Relaxed crystal structures

PbCd7Zn8Se8S8 (P1), relaxed in r2SCAN:
{"group": "P1", "cell": {"a": 9.26, "b": 9.264, "c": 10.678, "alpha": 65.44, "beta": 104.52, "gamma": 109.66}, "sites": [["Pb", "1a", 0.7558, 0.7411, 0.7621], ["Cd", "1a", 0.2526, 0.2514, 0.2481], ["Cd", "1a", 0.005, 0.9971, 0.0042], ["Cd", "1a", 0.4998, 0.4997, 0.5008], ["Cd", "1a", 0.8719, 0.8629, 0.3847], ["Cd", "1a", 0.3752, 0.3746, 0.8756], ["Cd", "1a", 0.124, 0.1165, 0.6201], ["Cd", "1a", 0.6386, 0.6308, 0.1282], ["Zn", "1a", 0.1851, 0.6914, 0.9352], ["Zn", "1a", 0.6712, 0.2104, 0.4239], ["Zn", "1a", 0.4257, 0.9531, 0.1784], ["Zn", "1a", 0.9341, 0.4383, 0.6853], ["Zn", "1a", 0.2942, 0.8303, 0.5507], ["Zn", "1a", 0.81, 0.3154, 0.0602], ["Zn", "1a", 0.5439, 0.0862, 0.8018], ["Zn", "1a", 0.0535, 0.5751, 0.3056], ["Se", "1a", 0.3563, 0.508, 0.0388], ["Se", "1a", 0.8331, 0.017, 0.5268], ["Se", "1a", 0.5879, 0.7576, 0.2849], ["Se", "1a", 0.096, 0.2443, 0.7839], ["Se", "1a", 0.4516, 0.6344, 0.6535], ["Se", "1a", 0.9686, 0.1175, 0.171], ["Se", "1a", 0.7109, 0.9005, 0.913], ["Se", "1a", 0.2156, 0.3806, 0.4092], ["S", "1a", 0.9541, 0.5089, 0.878], ["S", "1a", 0.4197, 0.0494, 0.3569], ["S", "1a", 0.1726, 0.795, 0.1081], ["S", "1a", 0.6708, 0.3017, 0.6072], ["S", "1a", 0.0428, 0.667, 0.4856], ["S", "1a", 0.5472, 0.1778, 0.9846], ["S", "1a", 0.2948, 0.9203, 0.7335], ["S", "1a", 0.8004, 0.4258, 0.2304]]}

Cd7Zn8GeSe8S8 (P1), relaxed in r2SCAN:
{"group": "P1", "cell": {"a": 9.197, "b": 9.233, "c": 10.591, "alpha": 65.85, "beta": 104.34, "gamma": 109.84}, "sites": [["Ge", "1a", 0.7517, 0.7611, 0.7456], ["Cd", "1a", 0.2502, 0.2504, 0.2468], ["Cd", "1a", 0.0044, 0.9953, 0.0005], ["Cd", "1a", 0.5031, 0.5035, 0.5007], ["Cd", "1a", 0.8725, 0.8592, 0.3896], ["Cd", "1a", 0.3862, 0.3792, 0.8732], ["Cd", "1a", 0.1198, 0.1124, 0.6236], ["Cd", "1a", 0.6413, 0.6314, 0.1193], ["Zn", "1a", 0.1783, 0.6875, 0.9346], ["Zn", "1a", 0.6684, 0.2121, 0.4232], ["Zn", "1a", 0.4251, 0.9504, 0.1782], ["Zn", "1a", 0.9334, 0.4394, 0.6896], ["Zn", "1a", 0.2965, 0.8302, 0.5517], ["Zn", "1a", 0.8101, 0.3148, 0.0592], ["Zn", "1a", 0.5433, 0.0824, 0.8006], ["Zn", "1a", 0.0537, 0.573, 0.3071], ["Se", "1a", 0.3538, 0.5073, 0.0373], ["Se", "1a", 0.8242, 0.0107, 0.5331], ["Se", "1a", 0.5894, 0.7565, 0.2796], ["Se", "1a", 0.1011, 0.2502, 0.7852], ["Se", "1a", 0.4726, 0.6491, 0.6572], ["Se", "1a", 0.9643, 0.112, 0.1711], ["Se", "1a", 0.7117, 0.8937, 0.8945], ["Se", "1a", 0.2156, 0.378, 0.4131], ["S", "1a", 0.9431, 0.5144, 0.8763], ["S", "1a", 0.418, 0.0487, 0.3559], ["S", "1a", 0.1711, 0.7927, 0.1091], ["S", "1a", 0.6702, 0.3018, 0.6078], ["S", "1a", 0.0451, 0.6652, 0.4886], ["S", "1a", 0.5479, 0.1728, 0.9845], ["S", "1a", 0.2921, 0.9182, 0.7343], ["S", "1a", 0.7998, 0.4235, 0.2313]]}

CaCd7Zn8Se8S8 (P1), relaxed in r2SCAN:
{"group": "P1", "cell": {"a": 9.211, "b": 9.21, "c": 10.697, "alpha": 65.46, "beta": 104.43, "gamma": 109}, "sites": [["Ca", "1a", 0.7596, 0.7372, 0.7581], ["Cd", "1a", 0.2523, 0.2504, 0.2492], ["Cd", "1a", 0.0005, 0.9972, 0.0017], ["Cd", "1a", 0.4985, 0.4999, 0.5004], ["Cd", "1a", 0.873, 0.8708, 0.3798], ["Cd", "1a", 0.3752, 0.3759, 0.8731], ["Cd", "1a", 0.1242, 0.1213, 0.6208], ["Cd", "1a", 0.6326, 0.6306, 0.1256], ["Zn", "1a", 0.1837, 0.697, 0.9335], ["Zn", "1a", 0.6742, 0.2065, 0.4267], ["Zn", "1a", 0.4255, 0.9527, 0.1796], ["Zn", "1a", 0.9305, 0.443, 0.6818], ["Zn", "1a", 0.2966, 0.8271, 0.5527], ["Zn", "1a", 0.8054, 0.3179, 0.0602], ["Zn", "1a", 0.5483, 0.081, 0.8047], ["Zn", "1a", 0.0517, 0.5763, 0.3051], ["Se", "1a", 0.3495, 0.5063, 0.0372], ["Se", "1a", 0.8364, 0.0123, 0.5314], ["Se", "1a", 0.5891, 0.7571, 0.285], ["Se", "1a", 0.0938, 0.2493, 0.7849], ["Se", "1a", 0.4594, 0.6343, 0.6564], ["Se", "1a", 0.9684, 0.124, 0.1655], ["Se", "1a", 0.7132, 0.8898, 0.9086], ["Se", "1a", 0.2154, 0.3815, 0.4086], ["S", "1a", 0.9393, 0.5266, 0.87], ["S", "1a", 0.4208, 0.0482, 0.3585], ["S", "1a", 0.1722, 0.7964, 0.1087], ["S", "1a", 0.6709, 0.3, 0.6082], ["S", "1a", 0.0436, 0.67, 0.4845], ["S", "1a", 0.5469, 0.1753, 0.9847], ["S", "1a", 0.2957, 0.9217, 0.7338], ["S", "1a", 0.7981, 0.4249, 0.2319]]}

MgCd7Zn8Se8S8 (P1), relaxed in r2SCAN:
{"group": "P1", "cell": {"a": 9.135, "b": 9.133, "c": 10.676, "alpha": 65.33, "beta": 104.52, "gamma": 108.48}, "sites": [["Mg", "1a", 0.7493, 0.7509, 0.7493], ["Cd", "1a", 0.2504, 0.2497, 0.2503], ["Cd", "1a", -0.0017, 0.9999, -0.0005], ["Cd", "1a", 0.5001, 0.5004, 0.5004], ["Cd", "1a", 0.8753, 0.8758, 0.3764], ["Cd", "1a", 0.3772, 0.377, 0.873], ["Cd", "1a", 0.1227, 0.1236, 0.626], ["Cd", "1a", 0.625, 0.6255, 0.1225], ["Zn", "1a", 0.1731, 0.7025, 0.929], ["Zn", "1a", 0.6761, 0.2009, 0.4302], ["Zn", "1a", 0.4254, 0.9519, 0.1793], ["Zn", "1a", 0.9246, 0.4539, 0.6799], ["Zn", "1a", 0.3016, 0.8263, 0.5553], ["Zn", "1a", 0.7998, 0.3288, 0.0533], ["Zn", "1a", 0.5511, 0.0756, 0.8047], ["Zn", "1a", 0.0502, 0.5773, 0.3048], ["Se", "1a", 0.3389, 0.5065, 0.034], ["Se", "1a", 0.837, -0.0007, 0.5414], ["Se", "1a", 0.5913, 0.7562, 0.2837], ["Se", "1a", 0.0911, 0.2588, 0.7854], ["Se", "1a", 0.4745, 0.6365, 0.6615], ["Se", "1a", 0.9647, 0.132, 0.1598], ["Se", "1a", 0.7164, 0.8782, 0.9042], ["Se", "1a", 0.2152, 0.3806, 0.4112], ["S", "1a", 0.9161, 0.5535, 0.8559], ["S", "1a", 0.422, 0.047, 0.359], ["S", "1a", 0.1711, 0.7976, 0.1092], ["S", "1a", 0.6719, 0.2973, 0.6091], ["S", "1a", 0.0476, 0.673, 0.4844], ["S", "1a", 0.5468, 0.1717, 0.9834], ["S", "1a", 0.2964, 0.9223, 0.7341], ["S", "1a", 0.7964, 0.4216, 0.2346]]}

Cd8Zn8OSe7S8 (P1), relaxed in r2SCAN:
{"group": "P1", "cell": {"a": 9.029, "b": 9.035, "c": 10.579, "alpha": 65.29, "beta": 104.52, "gamma": 108.32}, "sites": [["Cd", "1a", 0.7502, 0.7497, 0.7501], ["Cd", "1a", 0.2466, 0.2844, 0.2159], ["Cd", "1a", -0.0128, 0.9842, -0.0047], ["Cd", "1a", 0.4841, 0.4998, 0.5034], ["Cd", "1a", 0.8664, 0.8773, 0.3649], ["Cd", "1a", 0.3547, 0.3934, 0.8908], ["Cd", "1a", 0.1195, 0.1197, 0.6228], ["Cd", "1a", 0.5716, 0.6083, 0.1115], ["Zn", "1a", 0.1897, 0.6686, 0.9429], ["Zn", "1a", 0.6605, 0.2037, 0.4231], ["Zn", "1a", 0.413, 0.9527, 0.1763], ["Zn", "1a", 0.9137, 0.4484, 0.6773], ["Zn", "1a", 0.2902, 0.8331, 0.5473], ["Zn", "1a", 0.7848, 0.3246, 0.0501], ["Zn", "1a", 0.536, 0.0797, 0.8018], ["Zn", "1a", 0.033, 0.575, 0.2992], ["O", "1a", 0.3259, 0.5075, 0.0299], ["Se", "1a", 0.8298, 0.0071, 0.5289], ["Se", "1a", 0.5764, 0.7516, 0.2804], ["Se", "1a", 0.0841, 0.2535, 0.7846], ["Se", "1a", 0.456, 0.6329, 0.6659], ["Se", "1a", 0.9608, 0.1354, 0.1485], ["Se", "1a", 0.695, 0.8727, 0.9115], ["Se", "1a", 0.2028, 0.3787, 0.4004], ["S", "1a", 0.921, 0.5425, 0.8603], ["S", "1a", 0.4047, 0.0578, 0.3476], ["S", "1a", 0.1652, 0.7851, 0.1057], ["S", "1a", 0.6589, 0.2964, 0.6064], ["S", "1a", 0.0363, 0.6701, 0.4806], ["S", "1a", 0.5271, 0.1805, 0.9797], ["S", "1a", 0.2877, 0.9108, 0.738], ["S", "1a", 0.773, 0.4253, 0.2244]]}

Cd8Zn8OSe8S7 (P1), no spin, relaxed in r2SCAN:
{"group": "P1", "cell": {"a": 9.078, "b": 9.083, "c": 10.582, "alpha": 65.41, "beta": 104.44, "gamma": 108.71}, "sites": [["Cd", "1a", 0.7493, 0.7509, 0.7493], ["Cd", "1a", 0.2336, 0.2731, 0.2391], ["Cd", "1a", -0.0195, 1.0234, -0.0112], ["Cd", "1a", 0.4814, 0.522, 0.4894], ["Cd", "1a", 0.858, 0.9058, 0.3596], ["Cd", "1a", 0.3559, 0.3952, 0.8624], ["Cd", "1a", 0.1061, 0.1523, 0.6136], ["Cd", "1a", 0.6005, 0.6478, 0.1108], ["Zn", "1a", 0.1246, 0.7038, 0.9107], ["Zn", "1a", 0.6616, 0.2276, 0.4181], ["Zn", "1a", 0.4072, 0.978, 0.1622], ["Zn", "1a", 0.9072, 0.4875, 0.6914], ["Zn", "1a", 0.2831, 0.8515, 0.5443], ["Zn", "1a", 0.7982, 0.378, 0.0179], ["Zn", "1a", 0.5288, 0.0953, 0.791], ["Zn", "1a", 0.027, 0.604, 0.2943], ["Se", "1a", 0.3123, 0.5309, 0.018], ["Se", "1a", 0.8207, 0.0229, 0.5302], ["Se", "1a", 0.5715, 0.7817, 0.2719], ["Se", "1a", 0.0666, 0.2869, 0.7729], ["Se", "1a", 0.4556, 0.6574, 0.6514], ["Se", "1a", 0.9458, 0.1655, 0.1419], ["Se", "1a", 0.698, 0.899, 0.8933], ["Se", "1a", 0.1947, 0.4086, 0.3967], ["O", "1a", 0.9036, 0.5696, 0.8481], ["S", "1a", 0.405, 0.0716, 0.3464], ["S", "1a", 0.1475, 0.8174, 0.0933], ["S", "1a", 0.657, 0.324, 0.6013], ["S", "1a", 0.0259, 0.6979, 0.4792], ["S", "1a", 0.5356, 0.2016, 0.9668], ["S", "1a", 0.2685, 0.9396, 0.7247], ["S", "1a", 0.778, 0.4494, 0.2148]]}

HgCd7Zn8Se8S8 (P1), relaxed in r2SCAN:
{"group": "P1", "cell": {"a": 9.164, "b": 9.164, "c": 10.698, "alpha": 65.36, "beta": 104.49, "gamma": 108.57}, "sites": [["Hg", "1a", 0.7538, 0.745, 0.752], ["Cd", "1a", 0.2498, 0.2497, 0.2498], ["Cd", "1a", 0, 0.999, -0.0003], ["Cd", "1a", 0.5002, 0.5001, 0.4997], ["Cd", "1a", 0.8747, 0.8739, 0.3754], ["Cd", "1a", 0.3755, 0.3747, 0.875], ["Cd", "1a", 0.1247, 0.1243, 0.6248], ["Cd", "1a", 0.6257, 0.6247, 0.1247], ["Zn", "1a", 0.1769, 0.7026, 0.9303], ["Zn", "1a", 0.6745, 0.2023, 0.4299], ["Zn", "1a", 0.4254, 0.9521, 0.18], ["Zn", "1a", 0.9258, 0.4512, 0.679], ["Zn", "1a", 0.3003, 0.8277, 0.5548], ["Zn", "1a", 0.8, 0.3255, 0.0558], ["Zn", "1a", 0.5502, 0.0775, 0.8044], ["Zn", "1a", 0.0505, 0.5768, 0.3048], ["Se", "1a", 0.3412, 0.5063, 0.035], ["Se", "1a", 0.8403, 0.0076, 0.5337], ["Se", "1a", 0.5904, 0.7565, 0.2845], ["Se", "1a", 0.0909, 0.2559, 0.7849], ["Se", "1a", 0.4642, 0.6313, 0.6593], ["Se", "1a", 0.9656, 0.1305, 0.16], ["Se", "1a", 0.7151, 0.8821, 0.9098], ["Se", "1a", 0.2155, 0.3814, 0.4098], ["S", "1a", 0.9245, 0.5439, 0.8609], ["S", "1a", 0.4212, 0.0476, 0.3591], ["S", "1a", 0.1716, 0.7973, 0.1092], ["S", "1a", 0.6714, 0.2978, 0.609], ["S", "1a", 0.0465, 0.6723, 0.4841], ["S", "1a", 0.5465, 0.1724, 0.9842], ["S", "1a", 0.2964, 0.9226, 0.7341], ["S", "1a", 0.7966, 0.4223, 0.2342]]}

Cd7Zn8SnSe8S8 (P1), relaxed in r2SCAN:
{"group": "P1", "cell": {"a": 9.25, "b": 9.271, "c": 10.638, "alpha": 65.59, "beta": 104.53, "gamma": 109.94}, "sites": [["Sn", "1a", 0.7568, 0.7492, 0.7587], ["Cd", "1a", 0.2514, 0.2504, 0.2476], ["Cd", "1a", 0.0051, 0.9958, 0.0038], ["Cd", "1a", 0.5011, 0.5008, 0.5015], ["Cd", "1a", 0.872, 0.8582, 0.3888], ["Cd", "1a", 0.3791, 0.3759, 0.8755], ["Cd", "1a", 0.1219, 0.1125, 0.6211], ["Cd", "1a", 0.6414, 0.6308, 0.1258], ["Zn", "1a", 0.1825, 0.6881, 0.9356], ["Zn", "1a", 0.6687, 0.2107, 0.4234], ["Zn", "1a", 0.4249, 0.951, 0.1787], ["Zn", "1a", 0.9341, 0.4355, 0.6877], ["Zn", "1a", 0.2946, 0.829, 0.5516], ["Zn", "1a", 0.8103, 0.3132, 0.0606], ["Zn", "1a", 0.5419, 0.0857, 0.8016], ["Zn", "1a", 0.0538, 0.5731, 0.3066], ["Se", "1a", 0.3569, 0.5077, 0.0393], ["Se", "1a", 0.8279, 0.014, 0.529], ["Se", "1a", 0.588, 0.7565, 0.283], ["Se", "1a", 0.0987, 0.244, 0.7842], ["Se", "1a", 0.4612, 0.641, 0.6559], ["Se", "1a", 0.9663, 0.1124, 0.1733], ["Se", "1a", 0.7096, 0.8996, 0.9059], ["Se", "1a", 0.2156, 0.3787, 0.4112], ["S", "1a", 0.9549, 0.5027, 0.8808], ["S", "1a", 0.418, 0.0481, 0.3567], ["S", "1a", 0.1715, 0.793, 0.1086], ["S", "1a", 0.6698, 0.3012, 0.6073], ["S", "1a", 0.0435, 0.6641, 0.4877], ["S", "1a", 0.5468, 0.1756, 0.9853], ["S", "1a", 0.2931, 0.9182, 0.7341], ["S", "1a", 0.8004, 0.4241, 0.2309]]}

CdSe (F-43m), no spin, relaxed in r2SCAN:
{"group": "F-43m", "cell": {"a": 6.131}, "sites": [["Se", "4a", 0, 0, 0], ["Cd", "4c", 0.25, 0.25, 0.25]]}

Cd16OSe15 (I-43m), no spin, relaxed in r2SCAN:
{"group": "I-43m", "cell": {"a": 12.111}, "sites": [["O", "2a", 0, 0, 0], ["Se", "6b", 0, 0.5, 0.5], ["Se", "24g", 0.2441, 0.2441, 0.0011], ["Cd", "8c", 0.107, 0.107, 0.107], ["Cd", "24g", 0.372, 0.372, 0.1242]]}
